Relaxed structures from a DFT study of a Si dangling bond (backed by three Si, a centre of the Pb family) near the interface of SiO2 on Si(110)

They can include metastable forms and reference structures, such as a clean host or a free molecule. Learned potentials proposed many of the starting structures, and made any amorphous part.

A reaction's end (H7O73Si152, net moment 1 μB), relaxed in r2SCAN:
232
Lattice="10.8886 0 0 0 11.5491 0 -0.1241 0.8352 31.0585" pbc="T T T"
Si 1.526 4.099 0.532
Si 1.503 0.319 0.607
Si 7.927 2.161 0.624
Si 7.96 6.085 0.637
Si 2.868 6.048 0.678
Si 1.439 7.9 0.667
Si 2.726 9.871 0.699
Si 6.629 0.211 0.83
Si 2.908 2.201 0.765
Si 6.673 4.136 0.844
Si 8.072 9.929 0.802
Si 6.689 8.039 0.853
Si 9.503 2.202 2.428
Si 0.03 4.117 2.428
Si 9.52 6.043 2.446
Si 0.014 0.3 2.486
Si -0.004 7.961 2.546
Si 9.543 9.911 2.616
Si 4.071 6.044 2.696
Si 3.993 9.886 2.688
Si 5.347 0.251 2.76
Si 4.053 2.209 2.787
Si 5.4 4.122 2.778
Si 5.383 7.997 2.771
Si 8.183 2.198 4.444
Si 1.293 0.285 4.5
Si 1.287 4.129 4.467
Si 8.188 6.045 4.453
Si 1.297 7.967 4.527
Si 6.816 0.273 4.574
Si 2.636 2.208 4.617
Si 6.835 4.123 4.594
Si 2.653 6.046 4.553
Si 6.828 7.974 4.594
Si 2.635 9.9 4.575
Si 8.181 9.903 4.552
Si 10.854 0.278 6.447
Si 9.497 2.198 6.412
Si 10.847 4.128 6.416
Si 9.494 6.053 6.424
Si 5.422 0.279 6.476
Si 4.055 2.206 6.495
Si 5.43 4.126 6.486
Si 4.056 6.046 6.456
Si 5.423 7.973 6.485
Si 10.853 7.971 6.467
Si 4.053 9.901 6.466
Si 9.505 9.901 6.487
Si 8.132 2.201 8.346
Si 1.333 4.127 8.344
Si 1.341 0.277 8.37
Si 6.769 0.278 8.401
Si 2.699 2.205 8.413
Si 6.773 4.126 8.409
Si 2.701 6.049 8.381
Si 8.129 6.054 8.355
Si 1.34 7.974 8.386
Si 6.768 7.977 8.415
Si 2.702 9.9 8.399
Si 8.129 9.901 8.398
Si -0.026 0.276 10.293
Si 5.41 0.278 10.325
Si 4.05 2.203 10.345
Si 9.498 2.2 10.269
Si -0.033 4.13 10.264
Si 5.413 4.126 10.331
Si 4.057 6.053 10.309
Si 9.495 6.056 10.276
Si -0.024 7.977 10.314
Si 5.415 7.979 10.343
Si 4.054 9.9 10.335
Si 9.502 9.902 10.311
Si 8.135 2.198 12.196
Si 1.328 4.137 12.188
Si 6.776 4.125 12.246
Si 2.698 6.056 12.225
Si 8.135 6.057 12.204
Si 8.146 9.903 12.238
Si 1.329 11.818 12.225
Si 6.771 11.822 12.242
Si 2.675 2.203 12.262
Si 1.336 7.98 12.251
Si 6.78 7.989 12.268
Si 2.697 9.903 12.266
Si 9.521 2.193 14.091
Si -0.038 4.134 14.094
Si 4.086 6.077 14.13
Si 9.495 6.071 14.118
Si -0.029 11.809 14.144
Si 4.04 2.194 14.183
Si 5.4 4.113 14.169
Si -0.015 7.978 14.188
Si 5.42 8.001 14.205
Si 4.036 9.905 14.22
Si 9.496 9.886 14.169
Si 5.4 11.833 14.166
Si 1.435 4.153 15.92
Si 8.212 2.201 16.023
Si 2.727 6.076 16.027
Si 8.081 6.06 15.993
Si 6.799 11.847 16.05
Si 6.798 4.102 16.057
Si 8.088 9.898 16.06
Si 1.295 11.8 16.091
Si 1.305 7.966 16.158
Si 6.705 7.99 16.19
Si 2.678 9.889 16.177
Si 2.678 2.165 16.259
H 1.836 2.272 17.633
Si 0.172 4.207 17.834
Si 9.505 5.95 17.817
Si 9.642 2.334 17.916
Si 5.493 4.127 18.021
Si 4.038 5.98 17.97
Si 10.695 7.961 18.008
Si 9.419 9.947 17.974
Si -0.061 11.808 18.036
Si 5.506 11.774 18.004
Si 4.218 2.172 18.082
Si 5.287 7.938 18.159
Si 4.001 9.979 18.164
O 8.602 2.782 19.123
O 8.607 5.543 19.149
O 1.006 4.351 19.269
O 3.111 5.94 19.328
O 6.478 11.669 19.328
H 3.443 2.178 19.358
O 6.392 4.17 19.413
O 8.554 10.03 19.384
O 0.868 11.603 19.385
O 6.093 7.665 19.592
O 3.145 10.299 19.55
Si 7.98 4.158 19.72
Si 1.907 5.325 20.205
Si 0.292 7.919 20.296
Si 7.459 10.811 20.276
Si 1.772 10.665 20.351
O 1.044 6.559 20.792
O 1.074 9.265 20.752
H 9.857 7.942 20.947
Si 6.105 8.168 21.124
O 6.664 9.687 21.126
O 8.329 4.119 21.272
O 8.116 11.861 21.313
O 2.493 4.49 21.446
O 1.95 11.467 21.732
O 4.619 8.207 21.783
O 6.973 7.184 22.097
O 4.957 3.979 22.347
O 3.112 2.091 22.381
Si 3.362 3.683 22.516
Si 8.748 4.601 22.734
Si 7.714 0.83 22.794
O 6.621 2.012 22.767
O 9.195 6.165 22.807
Si 2.089 0.974 22.945
O 9.988 3.728 23.262
Si 8.097 7.264 23.281
O 0.719 1.69 23.428
Si 6.092 3.411 23.371
Si 4.436 8.33 23.389
O 8.406 8.86 23.444
O 9.039 1.286 23.569
O 7.378 4.372 23.593
O 7.022 11.17 23.582
O 3.185 9.261 23.759
Si 10.224 2.292 23.975
O 2.942 4.058 24.046
O 4.125 6.854 24.001
O 5.807 8.93 24.028
Si 7.22 9.71 24.196
O 2.683 11.761 24.249
H 0.348 9.206 24.634
O 0.772 10.067 24.618
O 5.348 3.264 24.814
O 7.823 6.841 24.843
Si 2.373 10.251 24.753
Si 3.902 3.792 25.335
Si 3.615 6.688 25.534
O 10.139 2.529 25.584
O 2.011 6.951 25.631
O 7.587 9.909 25.758
O 10.293 7.161 25.906
O 9.084 4.881 26.128
O 4.01 5.223 26.097
Si 8.815 6.476 26.075
O 3.262 2.674 26.293
O 2.855 10.007 26.286
H 6.691 12.253 26.282
O 4.374 7.838 26.368
Si 9.469 3.435 26.746
Si 0.811 7.027 26.709
Si 6.77 10.882 26.783
O 5.3 10.279 26.965
Si 4.068 9.269 27.062
O 8.127 2.797 27.404
O 8.143 7.039 27.429
O 1.372 1.297 27.569
Si 2.65 2.269 27.72
O 0.877 5.742 27.658
O 1.021 8.291 27.68
O 10.475 3.574 28.011
O 7.479 10.858 28.237
O 9.864 12.018 28.345
O 2.18 3.618 28.493
O 9.691 9.415 28.495
O 3.739 1.473 28.619
Si 0.799 4.453 28.605
O 3.85 8.89 28.624
O 7.374 4.952 28.706
Si 0.542 12.114 28.743
O 5.924 2.837 28.848
Si 7.447 3.353 28.768
Si 7.416 6.551 28.78
Si 0.365 9.17 28.848
O 5.907 7.142 28.858
O 1.117 10.606 28.915
Si 8.935 10.795 28.883
Si 4.757 7.991 29.628
Si 4.802 2.049 29.69
O 8.298 2.91 30.088
O 8.294 6.983 30.087
O 0.674 1.327 30.17
O 0.566 4.868 30.151
O 0.482 8.498 30.311
O 3.762 6.99 30.429
O 5.527 0.885 30.546
O 8.859 10.877 30.491
O 5.511 8.995 30.643
H 3.543 10.706 30.615
O 4.006 3.029 30.702
H 5.588 5.032 30.772

A reaction's end (H7O73Si152, net moment 1 μB), relaxed in r2SCAN:
232
Lattice="10.8886 0 0 0 11.5491 0 -0.1241 0.8352 31.0585" pbc="T T T"
Si 1.525 4.099 0.529
Si 1.504 0.318 0.606
Si 7.929 2.16 0.621
Si 7.964 6.084 0.637
Si 2.869 6.048 0.677
Si 1.439 7.9 0.669
Si 2.727 9.87 0.699
Si 6.631 0.21 0.829
Si 2.909 2.202 0.76
Si 6.676 4.135 0.843
Si 8.074 9.929 0.802
Si 6.692 8.038 0.856
Si 9.506 2.201 2.427
Si 0.032 4.116 2.428
Si 9.523 6.041 2.446
Si 0.017 0.299 2.487
Si -0.001 7.959 2.549
Si 9.546 9.91 2.616
Si 4.073 6.043 2.695
Si 3.995 9.886 2.688
Si 5.349 0.251 2.758
Si 4.054 2.208 2.782
Si 5.403 4.121 2.777
Si 5.385 7.996 2.772
Si 8.187 2.196 4.444
Si 1.296 0.283 4.501
Si 1.29 4.127 4.468
Si 8.19 6.043 4.453
Si 1.301 7.965 4.529
Si 6.819 0.271 4.571
Si 2.639 2.207 4.61
Si 6.838 4.122 4.593
Si 2.656 6.044 4.554
Si 6.83 7.971 4.595
Si 2.638 9.898 4.575
Si 8.183 9.901 4.551
Si 10.856 0.275 6.45
Si 9.5 2.196 6.414
Si 10.851 4.126 6.419
Si 9.498 6.051 6.423
Si 5.426 0.277 6.474
Si 4.059 2.203 6.485
Si 5.434 4.123 6.485
Si 4.059 6.043 6.456
Si 5.426 7.97 6.487
Si 10.857 7.969 6.468
Si 4.056 9.899 6.466
Si 9.508 9.898 6.485
Si 8.136 2.199 8.348
Si 1.337 4.124 8.349
Si 1.344 0.274 8.373
Si 6.774 0.274 8.399
Si 2.701 2.201 8.398
Si 6.778 4.124 8.407
Si 2.706 6.046 8.383
Si 8.132 6.052 8.354
Si 1.346 7.97 8.386
Si 6.77 7.973 8.417
Si 2.707 9.897 8.401
Si 8.133 9.897 8.396
Si 4.056 2.199 10.319
Si 9.502 2.196 10.272
Si -0.03 4.127 10.273
Si 5.418 4.124 10.328
Si 4.059 6.049 10.312
Si 9.5 6.054 10.274
Si -0.017 7.973 10.315
Si 5.419 7.975 10.347
Si 4.057 9.897 10.338
Si 9.508 9.894 10.307
Si -0.024 11.82 10.299
Si 5.417 11.822 10.322
Si 2.678 2.197 12.223
Si 8.14 2.194 12.2
Si 1.327 4.13 12.202
Si 6.785 4.125 12.242
Si 2.696 6.05 12.228
Si 8.145 6.054 12.204
Si 8.157 9.895 12.234
Si 1.327 11.815 12.236
Si 6.786 11.811 12.234
Si 1.338 7.976 12.255
Si 6.784 7.983 12.275
Si 2.698 9.901 12.268
Si 4.064 2.182 14.117
Si 9.518 2.191 14.104
Si -0.027 4.122 14.127
Si 4.077 6.066 14.137
Si 9.504 6.063 14.119
Si 5.409 4.112 14.16
Si -0.014 7.975 14.192
Si 5.409 7.992 14.206
Si 4.034 9.903 14.222
Si 9.503 9.887 14.168
Si -0.022 11.815 14.172
Si 5.416 11.821 14.151
Si 8.209 2.197 16.039
Si 1.456 4.106 15.96
Si 2.712 6.066 16.038
Si 8.076 6.063 15.982
Si 8.074 9.889 16.044
Si 2.766 2.162 16.064
Si 6.794 4.103 16.059
Si 1.321 11.844 16.121
Si 6.79 11.845 16.056
Si 1.296 7.967 16.168
Si 6.692 7.984 16.188
Si 2.668 9.896 16.179
Si 9.494 5.948 17.809
Si 4.199 2.184 17.911
Si 9.634 2.325 17.942
Si 0.161 4.201 17.853
Si 5.463 4.128 18.016
Si 4.019 5.987 17.982
Si 10.689 7.962 18.032
Si 9.398 9.944 17.953
Si -0.072 11.798 18.046
Si 5.463 11.78 18.002
Si 5.277 7.939 18.165
Si 3.98 9.974 18.17
O 8.591 2.763 19.148
O 8.584 5.52 19.127
O 0.966 4.385 19.294
O 3.089 5.948 19.339
O 8.519 10.075 19.35
O 6.428 11.708 19.334
O 6.367 4.134 19.402
O 0.781 11.51 19.424
O 6.089 7.666 19.594
O 3.114 10.296 19.55
Si 7.954 4.145 19.717
H 2.454 2.103 19.753
H 1.781 2.158 20.068
Si 1.894 5.332 20.228
Si 0.287 7.915 20.33
Si 7.427 10.841 20.258
Si 1.754 10.639 20.381
O 1.031 6.555 20.833
O 1.094 9.233 20.822
H 9.842 7.951 20.958
Si 6.102 8.181 21.122
O 6.65 9.704 21.108
O 8.292 4.139 21.272
O 8.093 11.882 21.3
O 2.49 4.48 21.455
O 1.955 11.477 21.739
O 4.617 8.214 21.786
O 6.975 7.203 22.095
O 3.137 2.092 22.435
O 4.957 3.995 22.36
Si 3.365 3.69 22.535
Si 8.737 4.609 22.731
Si 7.708 0.839 22.788
O 6.618 2.024 22.78
O 9.192 6.172 22.806
Si 2.094 0.976 22.961
O 9.979 3.73 23.241
Si 8.098 7.276 23.281
O 0.721 1.702 23.422
Si 6.09 3.423 23.383
Si 4.438 8.335 23.394
O 8.409 8.871 23.445
O 9.043 1.284 23.554
O 7.378 4.382 23.606
O 7.021 11.177 23.576
O 3.186 9.264 23.767
Si 10.221 2.298 23.963
O 4.132 6.858 24.007
O 5.809 8.938 24.028
O 2.941 4.083 24.059
Si 7.221 9.72 24.196
O 2.666 11.755 24.269
H 0.345 9.185 24.634
O 0.765 10.048 24.623
O 5.345 3.275 24.826
O 7.827 6.853 24.843
Si 2.363 10.242 24.764
Si 3.9 3.804 25.346
Si 3.621 6.696 25.541
O 10.133 2.537 25.571
O 2.017 6.962 25.635
O 7.585 9.922 25.758
O 10.297 7.164 25.907
O 9.084 4.888 26.125
O 4.012 5.233 26.112
Si 8.817 6.482 26.075
H 6.691 0.715 26.286
O 3.257 2.681 26.297
O 2.846 10 26.296
O 4.383 7.846 26.371
Si 9.468 3.439 26.74
Si 0.814 7.027 26.712
Si 6.767 10.892 26.784
O 5.294 10.293 26.962
Si 4.069 9.275 27.067
O 8.128 2.801 27.4
O 8.146 7.043 27.43
O 1.372 1.294 27.57
Si 2.649 2.267 27.723
O 0.884 5.735 27.651
O 1.02 8.284 27.692
O 10.475 3.573 28.005
O 7.475 10.86 28.238
O 9.863 12.017 28.343
O 2.178 3.612 28.502
O 9.688 9.414 28.495
O 3.741 1.47 28.617
Si 0.798 4.451 28.604
O 3.855 8.895 28.629
O 7.376 4.953 28.704
Si 0.54 12.113 28.744
O 5.926 2.837 28.845
Si 7.449 3.354 28.765
Si 7.419 6.552 28.78
O 5.91 7.144 28.86
Si 0.36 9.169 28.854
O 1.113 10.604 28.918
Si 8.932 10.796 28.882
Si 4.76 7.992 29.63
Si 4.805 2.048 29.687
O 8.3 2.91 30.085
O 0.562 4.871 30.148
O 8.297 6.982 30.087
O 0.672 1.326 30.171
O 0.473 8.501 30.319
O 3.764 6.991 30.429
O 5.53 0.885 30.543
O 8.859 10.877 30.49
O 5.514 8.995 30.646
H 3.544 10.705 30.615
O 4.008 3.028 30.699
H 5.591 5.031 30.771

A reaction's end (H7O73Si152, net moment 1 μB), relaxed in r2SCAN:
232
Lattice="10.8886 0 0 0 11.5491 0 -0.1241 0.8352 31.0585" pbc="T T T"
Si 1.535 4.098 0.534
Si 1.515 0.319 0.614
Si 7.94 2.16 0.623
Si 7.969 6.082 0.64
Si 2.877 6.05 0.678
Si 1.448 7.9 0.673
Si 2.736 9.87 0.707
Si 6.644 0.209 0.834
Si 2.922 2.202 0.769
Si 6.683 4.133 0.849
Si 8.084 9.925 0.808
Si 6.698 8.037 0.859
Si 9.514 2.197 2.435
Si 0.042 4.112 2.437
Si 0.026 0.295 2.494
Si 9.53 6.036 2.451
Si 0.006 7.954 2.553
Si 9.554 9.905 2.623
Si 4.082 6.037 2.698
Si 4.005 9.881 2.695
Si 5.361 0.246 2.765
Si 4.064 2.203 2.793
Si 5.413 4.115 2.786
Si 5.394 7.99 2.777
Si 1.304 0.275 4.508
Si 8.196 2.189 4.456
Si 1.298 4.119 4.479
Si 8.2 6.034 4.46
Si 1.31 7.957 4.533
Si 6.829 0.264 4.58
Si 2.648 2.199 4.622
Si 6.846 4.114 4.603
Si 2.666 6.036 4.559
Si 6.839 7.963 4.601
Si 2.647 9.891 4.582
Si 8.192 9.892 4.559
Si 9.508 2.186 6.429
Si 10.86 4.115 6.434
Si 9.506 6.039 6.433
Si -0.024 0.265 6.457
Si 5.435 0.266 6.484
Si 4.067 2.193 6.5
Si 5.444 4.112 6.498
Si 4.067 6.031 6.465
Si -0.023 7.958 6.475
Si 5.435 7.958 6.495
Si 4.066 9.888 6.473
Si 9.516 9.886 6.495
Si 1.353 0.26 8.38
Si 6.782 0.261 8.41
Si 2.711 2.188 8.416
Si 8.145 2.185 8.369
Si 1.345 4.109 8.366
Si 6.785 4.11 8.423
Si 2.714 6.031 8.393
Si 8.142 6.037 8.367
Si 1.355 7.957 8.393
Si 6.779 7.958 8.426
Si 2.717 9.883 8.408
Si 8.14 9.883 8.407
Si 4.062 2.185 10.342
Si 9.509 2.18 10.299
Si -0.019 4.108 10.296
Si 5.429 4.107 10.349
Si 4.065 6.029 10.325
Si 9.514 6.035 10.286
Si -0.009 7.957 10.321
Si 4.066 9.878 10.345
Si 9.514 9.878 10.319
Si -0.015 11.804 10.303
Si 5.421 11.808 10.332
Si 5.427 7.955 10.357
Si 8.151 2.175 12.236
Si 1.329 4.108 12.236
Si 2.699 6.027 12.241
Si 8.162 6.03 12.215
Si 8.155 9.88 12.244
Si 1.341 11.796 12.235
Si 6.79 11.799 12.242
Si 2.688 2.182 12.253
Si 6.798 4.109 12.266
Si 1.339 7.955 12.264
Si 6.797 7.952 12.281
Si 2.706 9.875 12.275
Si 4.08 2.184 14.149
Si 9.504 6.032 14.144
Si 9.517 2.163 14.159
Si -0.03 4.092 14.166
Si 5.435 4.099 14.195
Si 4.069 6.032 14.157
Si 5.428 7.947 14.213
Si -0.031 7.962 14.192
Si 4.074 9.866 14.208
Si 9.497 9.876 14.178
Si -0.009 11.795 14.163
Si 5.417 11.807 14.154
Si 2.649 6.047 16.025
Si 8.087 6.005 16.018
Si 1.437 11.819 16.027
Si 8.214 2.134 16.108
Si 2.799 2.188 16.105
Si 1.388 4.074 16.051
Si 6.782 4.054 16.134
Si 1.298 7.976 16.143
Si 8.064 9.868 16.055
Si 6.772 11.818 16.066
Si 6.711 7.941 16.196
Si 2.732 9.859 16.16
Si 3.944 6.034 17.95
Si 9.49 5.963 17.867
Si 9.426 9.939 17.932
Si 0.076 11.694 17.898
Si 0.108 4.128 17.996
Si 10.712 7.958 18.006
Si 5.469 11.806 18.019
Si 4.138 2.197 18.072
Si 5.382 4.199 18.066
Si 9.441 2.359 18.164
Si 5.283 7.934 18.152
Si 4.021 9.972 18.166
O 8.151 3.132 18.878
H 3.206 2.154 19.239
O 8.5 5.785 19.19
H 9.673 1.372 19.29
O 3.014 6.016 19.31
O 0.918 11.549 19.302
O 6.465 11.711 19.33
O 0.995 4.314 19.387
O 8.604 10.141 19.351
O 6.16 4.523 19.507
O 6.08 7.668 19.587
O 3.17 10.248 19.566
Si 7.762 4.439 19.724
Si 1.882 5.364 20.252
Si 0.267 7.943 20.307
Si 1.793 10.65 20.336
Si 7.472 10.855 20.254
O 0.98 6.574 20.831
O 1.068 9.276 20.771
H 9.82 8 20.928
Si 6.126 8.185 21.111
O 6.708 9.695 21.083
O 8.269 4.213 21.223
O 8.106 11.897 21.314
O 2.54 4.584 21.49
O 1.951 11.504 21.688
O 4.649 8.235 21.788
O 7 7.202 22.083
O 3.096 2.133 22.348
O 4.973 3.992 22.376
Si 3.376 3.715 22.533
Si 8.736 4.623 22.699
Si 7.711 0.835 22.805
O 6.631 2.027 22.797
O 9.214 6.177 22.81
Si 2.091 1 22.913
O 9.961 3.702 23.175
Si 8.117 7.283 23.276
O 0.715 1.698 23.406
Si 6.106 3.427 23.397
Si 4.46 8.342 23.394
O 8.428 8.878 23.439
O 9.041 1.263 23.59
O 7.392 4.391 23.594
O 7.009 11.168 23.571
O 3.217 9.286 23.759
Si 10.218 2.299 23.948
O 4.13 6.866 23.999
O 5.835 8.92 24.042
O 2.956 4.056 24.069
Si 7.239 9.717 24.199
O 2.701 11.787 24.211
H 0.372 9.235 24.648
O 0.797 10.093 24.597
Si 2.396 10.282 24.739
O 5.371 3.287 24.845
O 7.838 6.865 24.838
Si 3.918 3.806 25.358
Si 3.619 6.704 25.533
O 10.148 2.573 25.551
O 2.013 6.959 25.627
O 7.617 9.93 25.756
O 10.301 7.18 25.92
O 9.088 4.903 26.125
O 4.018 5.243 26.108
Si 8.821 6.497 26.077
H 6.718 0.72 26.29
O 3.284 2.684 26.314
O 2.874 10.045 26.277
O 4.371 7.859 26.364
Si 9.48 3.455 26.733
Si 0.822 7.039 26.715
Si 6.793 10.895 26.784
O 5.321 10.292 26.949
Si 4.079 9.294 27.056
O 8.144 2.809 27.398
O 8.141 7.052 27.43
O 1.38 1.308 27.577
Si 2.66 2.276 27.735
O 0.892 5.757 27.669
O 1.044 8.306 27.68
O 10.49 3.587 27.996
O 7.492 10.857 28.241
O 9.874 12.022 28.353
O 2.19 3.626 28.505
O 9.709 9.418 28.495
O 3.745 1.473 28.633
Si 0.809 4.462 28.608
O 3.868 8.916 28.621
O 7.375 4.956 28.7
O 5.939 2.83 28.846
Si 7.459 3.357 28.764
Si 7.417 6.555 28.78
Si 0.552 12.121 28.752
O 5.909 7.148 28.857
Si 0.383 9.178 28.852
O 1.131 10.615 28.922
Si 8.948 10.795 28.889
Si 4.763 8.005 29.625
Si 4.817 2.049 29.696
O 8.31 2.918 30.086
O 8.296 6.982 30.088
O 0.683 1.332 30.179
O 0.568 4.868 30.156
O 0.497 8.501 30.313
O 3.761 7.006 30.421
O 5.541 0.883 30.55
O 8.871 10.87 30.497
O 5.522 8.998 30.647
H 3.553 10.703 30.623
O 4.024 3.03 30.71
H 5.596 5.032 30.779

A reaction's end (H7O73Si152, net moment 1 μB), relaxed in r2SCAN:
232
Lattice="10.8886 0 0 0 11.5491 0 -0.1241 0.8352 31.0585" pbc="T T T"
Si 1.525 4.099 0.528
Si 1.504 0.318 0.606
Si 7.929 2.16 0.621
Si 7.964 6.084 0.637
Si 2.869 6.048 0.677
Si 1.439 7.901 0.669
Si 2.727 9.871 0.699
Si 6.631 0.211 0.829
Si 2.909 2.202 0.76
Si 6.676 4.135 0.843
Si 8.074 9.929 0.802
Si 6.692 8.038 0.856
Si 9.506 2.201 2.427
Si 0.033 4.117 2.428
Si 9.524 6.042 2.446
Si 0.017 0.299 2.486
Si -0.001 7.96 2.549
Si 9.546 9.91 2.616
Si 4.073 6.043 2.695
Si 3.995 9.886 2.688
Si 5.349 0.251 2.758
Si 4.054 2.208 2.782
Si 5.403 4.121 2.777
Si 5.385 7.996 2.772
Si 8.187 2.196 4.444
Si 1.296 0.283 4.501
Si 1.29 4.127 4.468
Si 8.191 6.043 4.452
Si 1.301 7.965 4.528
Si 6.82 0.271 4.571
Si 2.639 2.207 4.61
Si 6.838 4.122 4.592
Si 2.656 6.044 4.554
Si 6.831 7.972 4.595
Si 2.639 9.899 4.575
Si 8.184 9.901 4.551
Si 10.857 0.275 6.449
Si 9.501 2.196 6.413
Si 10.851 4.127 6.419
Si 9.498 6.051 6.423
Si 5.426 0.277 6.474
Si 4.059 2.204 6.485
Si 5.434 4.123 6.484
Si 4.059 6.043 6.456
Si 5.426 7.97 6.487
Si 10.857 7.969 6.468
Si 4.057 9.899 6.466
Si 9.508 9.898 6.485
Si 8.136 2.199 8.348
Si 1.337 4.124 8.349
Si 1.345 0.274 8.373
Si 6.775 0.274 8.399
Si 2.702 2.201 8.398
Si 6.779 4.124 8.406
Si 2.706 6.046 8.383
Si 8.133 6.052 8.354
Si 1.347 7.971 8.386
Si 6.77 7.973 8.416
Si 2.708 9.897 8.401
Si 8.133 9.897 8.396
Si 4.056 2.199 10.319
Si 9.502 2.196 10.272
Si -0.03 4.127 10.273
Si 5.419 4.124 10.328
Si 4.06 6.049 10.312
Si 9.501 6.054 10.274
Si -0.016 7.973 10.314
Si 5.419 7.975 10.347
Si 4.058 9.898 10.337
Si 9.508 9.894 10.307
Si -0.023 11.82 10.299
Si 5.417 11.822 10.321
Si 2.679 2.197 12.223
Si 8.141 2.194 12.2
Si 1.328 4.13 12.201
Si 6.786 4.125 12.242
Si 2.697 6.05 12.228
Si 8.146 6.054 12.203
Si 8.158 9.895 12.234
Si 1.328 11.815 12.236
Si 6.787 11.811 12.234
Si 1.339 7.976 12.255
Si 6.784 7.983 12.274
Si 2.698 9.901 12.268
Si 4.065 2.182 14.116
Si 9.519 2.191 14.104
Si -0.026 4.122 14.126
Si 4.078 6.066 14.137
Si 9.505 6.063 14.119
Si 5.41 4.112 14.159
Si -0.014 7.975 14.192
Si 5.41 7.992 14.205
Si 4.035 9.903 14.222
Si 9.503 9.887 14.168
Si -0.021 11.815 14.172
Si 5.416 11.821 14.151
Si 8.21 2.197 16.039
Si 1.456 4.106 15.96
Si 2.712 6.066 16.037
Si 8.077 6.063 15.982
Si 8.074 9.889 16.044
Si 2.766 2.162 16.064
Si 6.795 4.103 16.059
Si 1.321 11.844 16.12
Si 6.79 11.845 16.056
Si 1.297 7.967 16.168
Si 6.693 7.984 16.188
Si 2.669 9.896 16.179
Si 9.495 5.948 17.809
Si 4.199 2.184 17.911
Si 9.635 2.325 17.942
Si 0.161 4.201 17.853
Si 5.463 4.127 18.016
Si 4.019 5.987 17.982
Si 10.689 7.962 18.032
Si 9.399 9.944 17.952
Si -0.071 11.798 18.046
Si 5.463 11.78 18.001
Si 5.278 7.939 18.164
Si 3.98 9.974 18.17
O 8.591 2.763 19.147
O 8.584 5.52 19.126
O 0.966 4.386 19.293
O 3.09 5.948 19.34
O 8.52 10.075 19.35
O 6.428 11.709 19.333
O 6.368 4.134 19.402
O 0.782 11.509 19.423
O 3.114 10.295 19.55
O 6.089 7.666 19.594
Si 7.954 4.145 19.716
H 2.448 2.104 19.764
H 1.771 2.161 20.07
Si 1.895 5.332 20.228
Si 0.287 7.916 20.33
Si 7.427 10.841 20.258
Si 1.755 10.639 20.381
O 1.031 6.556 20.833
O 1.094 9.233 20.822
H 9.842 7.951 20.958
Si 6.101 8.181 21.122
O 6.649 9.704 21.107
O 8.292 4.139 21.271
O 8.093 11.882 21.3
O 2.49 4.48 21.455
O 1.955 11.477 21.739
O 4.617 8.214 21.786
O 6.975 7.203 22.095
O 3.137 2.092 22.436
O 4.957 3.995 22.36
Si 3.364 3.69 22.535
Si 8.736 4.609 22.731
Si 7.707 0.839 22.788
O 6.617 2.024 22.78
O 9.191 6.171 22.805
Si 2.094 0.976 22.961
O 9.979 3.73 23.241
Si 8.098 7.276 23.28
O 0.72 1.702 23.421
Si 6.09 3.422 23.383
Si 4.438 8.334 23.393
O 8.409 8.871 23.445
O 9.042 1.284 23.554
O 7.377 4.382 23.606
O 7.02 11.177 23.576
O 3.186 9.264 23.766
Si 10.22 2.298 23.963
O 4.131 6.858 24.006
O 5.809 8.937 24.027
O 2.941 4.084 24.059
Si 7.221 9.719 24.196
O 2.665 11.755 24.269
H 0.346 9.183 24.634
O 0.764 10.046 24.623
O 5.345 3.275 24.826
O 7.827 6.853 24.843
Si 2.363 10.241 24.763
Si 3.899 3.805 25.346
Si 3.62 6.696 25.54
O 10.133 2.537 25.571
O 2.016 6.962 25.635
O 7.585 9.921 25.758
O 10.297 7.164 25.907
O 9.083 4.888 26.125
O 4.012 5.233 26.112
Si 8.817 6.482 26.075
H 6.691 0.715 26.286
O 3.256 2.681 26.297
O 2.846 10 26.296
O 4.383 7.846 26.371
Si 9.468 3.44 26.739
Si 0.814 7.027 26.712
Si 6.766 10.892 26.784
O 5.293 10.293 26.962
Si 4.069 9.275 27.066
O 8.127 2.801 27.399
O 8.145 7.043 27.43
O 1.371 1.294 27.57
Si 2.648 2.267 27.723
O 0.884 5.735 27.651
O 1.019 8.284 27.692
O 10.475 3.573 28.004
O 7.475 10.86 28.238
O 9.862 12.018 28.343
O 2.178 3.612 28.502
O 9.687 9.415 28.495
O 3.741 1.47 28.617
Si 0.798 4.451 28.604
O 3.855 8.895 28.629
O 7.376 4.953 28.704
Si 0.539 12.113 28.744
O 5.926 2.837 28.845
Si 7.449 3.354 28.765
Si 7.419 6.552 28.78
O 5.91 7.144 28.86
Si 0.36 9.169 28.853
O 1.113 10.604 28.918
Si 8.932 10.796 28.882
Si 4.76 7.992 29.63
Si 4.805 2.049 29.687
O 8.299 2.91 30.085
O 0.562 4.871 30.148
O 8.297 6.983 30.087
O 0.671 1.326 30.171
O 0.473 8.501 30.319
O 3.764 6.991 30.429
O 5.53 0.885 30.543
O 8.858 10.877 30.49
O 5.514 8.995 30.646
H 3.544 10.705 30.615
O 4.008 3.028 30.699
H 5.592 5.032 30.771
